Relaxed structures from a DFT study of these cases:
- rutile TiO2 with 2 Sc for Ti and 1 O vacancy in 16 formula units; lowest arrangement found, stress-free
- anatase TiO2 with 2 Sc for Ti and 1 O vacancy in 16 formula units; lowest arrangement found, stress-free
- α-PbO2-type TiO2 with 2 Sc for Ti and 1 O vacancy in 16 formula units; lowest arrangement found, stress-free
- brookite TiO2 with 2 Sc for Ti and 1 O vacancy in 16 formula units; lowest arrangement found, stress-free

They can include metastable forms, forms that only their symmetry keeps from distorting, and reference structures, such as a clean host or a free molecule. Many lattices were held, and may come from another functional. Learned potentials proposed many of the starting structures, and made any amorphous part.

A crystal, started in the brookite structure (31 O, 2 Sc and 14 Ti atoms), loosely relaxed in PBEsol with the lattice free:
47
Lattice="-0.0329 5.5211 5.2095 -0.0264 5.4695 -5.1549 -9.2526 0.05 0.0058" pbc="T T T"
Ti -1.19 4.856 -4.445
O -9.23 6.366 -4.233
O -4.557 6.395 -3.53
Ti -5.888 5.093 -3.368
O -2.212 4.98 -2.862
O -2.546 7.672 -2.752
O -6.839 3.475 -2.453
O -7.113 6.214 -2.545
Ti -3.49 6.074 -1.862
Ti -1.214 8.733 -1.882
Sc -1.327 3.317 -1.827
O -9.143 1.949 -1.676
O -4.773 4.746 -1.668
O -9.185 7.51 -1.665
Ti -5.976 3.381 -0.863
O -4.61 7.476 -0.948
O -0.178 4.677 -0.848
O -4.588 2.209 -0.686
Sc -7.984 6.105 -0.695
Ti -5.87 8.826 -0.636
O -2.462 0.639 -0.323
O -2.536 6.172 -0.215
O -2.191 8.888 -0.179
O -2.299 3.461 -0.013
O -7.2 2.263 0.164
O -6.8 10.493 0.177
O -6.535 4.802 0.297
O -7.129 7.755 0.264
Ti -3.245 1.989 0.601
Ti -1.198 5.015 0.641
Ti -3.507 7.772 0.68
O -4.776 9.125 0.938
O -9.211 6.416 1.027
O -4.572 6.299 1.599
O -0.162 9.11 1.625
O -0.123 3.624 1.654
Ti -8.058 2.348 1.848
Ti -8.228 7.772 1.888
Ti -5.997 5.174 2.069
O -2.173 4.903 2.408
O -2.673 7.628 2.365
O -6.741 3.45 2.742
O -7.137 6.298 2.838
Ti -3.389 5.991 3.12
O -4.776 4.766 3.51
O -0.132 4.723 4.219
Ti -8.217 6.164 4.54

A crystal, started in the brookite structure (31 O, 2 Sc and 14 Ti atoms), loosely relaxed in PBEsol with the lattice free:
47
Lattice="0.0253 5.4959 5.1438 0.0541 5.5325 -5.1826 -9.3022 -0.0669 0.0257" pbc="T T T"
Ti -1.173 5.024 -4.366
O 0.03 6.363 -4.135
Ti -5.946 4.82 -3.335
O -4.553 5.972 -3.133
O -2.456 7.68 -2.848
O -2.148 4.899 -2.704
O -7.208 5.978 -2.38
O -6.523 3.413 -2.202
Ti -1.133 3.255 -1.948
Ti -3.185 6.292 -1.94
Ti -1.135 8.898 -1.783
O -9.195 1.929 -1.599
O -9.187 7.384 -1.57
O -4.53 1.891 -0.914
O -0.065 4.655 -0.911
O -4.453 7.363 -0.909
Ti -8.026 5.888 -0.69
Ti -5.809 8.634 -0.727
Ti -5.967 3.03 -0.431
O -2.137 3.384 -0.208
O -2.439 6.076 -0.166
O -2.16 8.813 -0.199
O -2.582 0.574 -0.129
O -7.028 7.471 0.046
O -6.698 4.773 0.183
O -6.752 10.173 0.218
O -7.133 1.957 0.373
Ti -3.312 2.281 0.541
Ti -1.112 5.016 0.704
Ti -3.394 7.694 0.761
O -9.142 6.219 0.948
O -4.726 3.46 0.963
O -4.708 8.957 0.995
O -0.12 9.138 1.628
O -0.095 3.554 1.672
O -4.481 6.22 1.658
Sc -7.95 7.684 1.857
Ti -8.226 2.124 2.039
Ti -5.804 4.924 1.952
O -2.114 4.862 2.415
O -2.462 7.597 2.412
O -7.023 6.034 2.73
O -6.789 3.255 2.807
Ti -3.441 5.926 3.283
O -4.715 4.598 3.549
O -0.214 4.617 4.292
Sc -8.112 5.949 4.459

A crystal, started in the brookite structure (31 O, 2 Sc and 14 Ti atoms), relaxed in PBEsol with the lattice free:
47
Lattice="0.0182 5.5127 5.1825 0.0606 5.4993 -5.1683 -9.2884 -0.0664 0.038" pbc="T T T"
Ti -1.017 4.95 -4.44
O -9.063 6.263 -4.212
O -4.499 6.365 -3.569
Ti -5.702 5.053 -3.261
O -2.047 4.885 -2.924
O -2.375 7.77 -2.794
O -6.762 3.288 -2.382
O -7.094 6.073 -2.377
Ti -0.96 8.839 -1.989
Sc -1.224 3.308 -1.872
Sc -3.324 6.093 -1.86
O -4.767 4.663 -1.652
O -9.073 1.83 -1.634
O -9.09 7.401 -1.594
O -4.475 1.97 -0.947
O -0.065 4.755 -0.936
Ti -5.773 3.28 -0.774
O -4.438 7.546 -0.846
Ti -8.066 5.938 -0.659
Ti -5.878 8.69 -0.471
O -2.036 9.065 -0.288
O -2.376 0.736 -0.171
O -2.186 3.525 -0.082
O -2.43 6.268 0
O -7.093 2.101 0.234
O -6.752 4.849 0.207
O -6.635 10.372 0.18
O -7.028 7.552 0.265
Ti -3.208 7.99 0.547
Ti -3.382 2.329 0.739
Ti -1.17 5.075 0.723
O -4.739 3.582 0.944
O -9.088 6.285 0.968
O -4.673 9.104 0.996
O 0.017 9.064 1.549
O -0.006 3.578 1.609
Ti -8.062 2.049 1.825
Ti -5.996 4.647 1.974
Ti -8.044 7.679 1.992
O -2.684 7.584 2.322
O -1.97 5.018 2.432
O -7.067 6.039 2.766
O -6.734 3.266 2.88
O -4.635 5.003 3.164
Ti -3.222 6.137 3.418
O -9.25 4.642 4.233
Ti -8.003 5.985 4.43

A crystal, started in the brookite structure (31 O, 2 Sc and 14 Ti atoms), loosely relaxed in r2SCAN+rVV10 with the lattice free:
47
Lattice="0.013 5.5096 5.1909 0.0449 5.4885 -5.1685 -9.2816 -0.0487 0.0285" pbc="T T T"
Ti -1.031 4.944 -4.44
O -9.078 6.279 -4.228
O -4.517 6.373 -3.566
Ti -5.72 5.054 -3.268
O -2.063 4.868 -2.929
O -2.391 7.761 -2.791
O -6.764 3.312 -2.395
O -7.1 6.087 -2.386
Ti -0.982 8.833 -1.977
Sc -1.231 3.291 -1.87
Sc -3.329 6.082 -1.858
O -9.068 1.834 -1.659
O -4.771 4.656 -1.66
O -9.108 7.401 -1.609
O -4.49 1.959 -0.942
O -0.069 4.746 -0.932
Ti -5.776 3.284 -0.78
O -4.455 7.526 -0.832
Ti -8.066 5.951 -0.666
Ti -5.869 8.713 -0.494
O -2.053 9.052 -0.277
O -2.374 0.743 -0.176
O -2.193 3.525 -0.083
O -2.433 6.262 0.001
O -7.093 2.114 0.222
O -6.757 4.857 0.206
O -7.036 7.578 0.244
O -6.654 10.378 0.184
Ti -3.224 7.976 0.563
Ti -3.391 2.333 0.747
Ti -1.178 5.069 0.728
O -4.73 3.611 0.935
O -9.089 6.3 0.963
O -4.678 9.114 0.988
O -0.011 3.584 1.616
O 0.008 9.063 1.556
Ti -8.065 2.072 1.821
Ti -5.992 4.666 1.971
Ti -8.042 7.696 1.97
O -2.708 7.564 2.333
O -1.989 5.007 2.438
O -7.04 6.069 2.761
O -6.744 3.288 2.862
O -4.648 4.941 3.232
Ti -3.245 6.11 3.439
O -9.242 4.655 4.23
Ti -7.998 6.006 4.425

A crystal, started in the brookite structure (31 O, 2 Sc and 14 Ti atoms), loosely relaxed in LDA with the lattice free:
47
Lattice="0.0109 5.4518 5.1408 0.035 5.4334 -5.1212 -9.199 -0.0384 0.0215" pbc="T T T"
Ti -1.027 4.887 -4.403
O -9.004 6.224 -4.198
O -4.475 6.314 -3.535
Ti -5.683 4.996 -3.234
O -2.058 4.814 -2.901
O -2.376 7.684 -2.768
O -6.699 3.295 -2.387
O -7.049 6.029 -2.373
Ti -0.991 8.757 -1.959
Sc -1.229 3.253 -1.861
Sc -3.301 6.025 -1.839
O -8.983 1.835 -1.648
O -4.729 4.623 -1.635
O -9.031 7.343 -1.601
O -4.457 1.932 -0.938
O -0.081 4.701 -0.936
Ti -5.731 3.26 -0.773
O -4.413 7.463 -0.838
Ti -7.995 5.912 -0.67
Ti -5.801 8.66 -0.512
O -2.046 8.966 -0.285
O -2.356 0.731 -0.167
O -2.173 3.484 -0.087
O -2.419 6.202 0.007
O -7.036 2.114 0.206
O -6.697 4.823 0.195
O -6.98 7.525 0.215
O -6.598 10.296 0.178
Ti -3.201 7.893 0.561
Ti -3.37 2.291 0.741
Ti -1.17 4.999 0.706
O -4.691 3.577 0.926
O -9.007 6.242 0.951
O -4.644 9.028 0.983
O -0.004 8.964 1.532
O -0.018 3.553 1.588
Ti -8.002 2.065 1.804
Ti -5.945 4.614 1.947
Ti -7.968 7.617 1.928
O -2.7 7.479 2.318
O -1.987 4.958 2.413
O -6.972 6.02 2.721
O -6.7 3.249 2.826
O -4.634 4.851 3.243
Ti -3.233 6.032 3.418
O -9.164 4.625 4.173
Ti -7.923 5.968 4.378
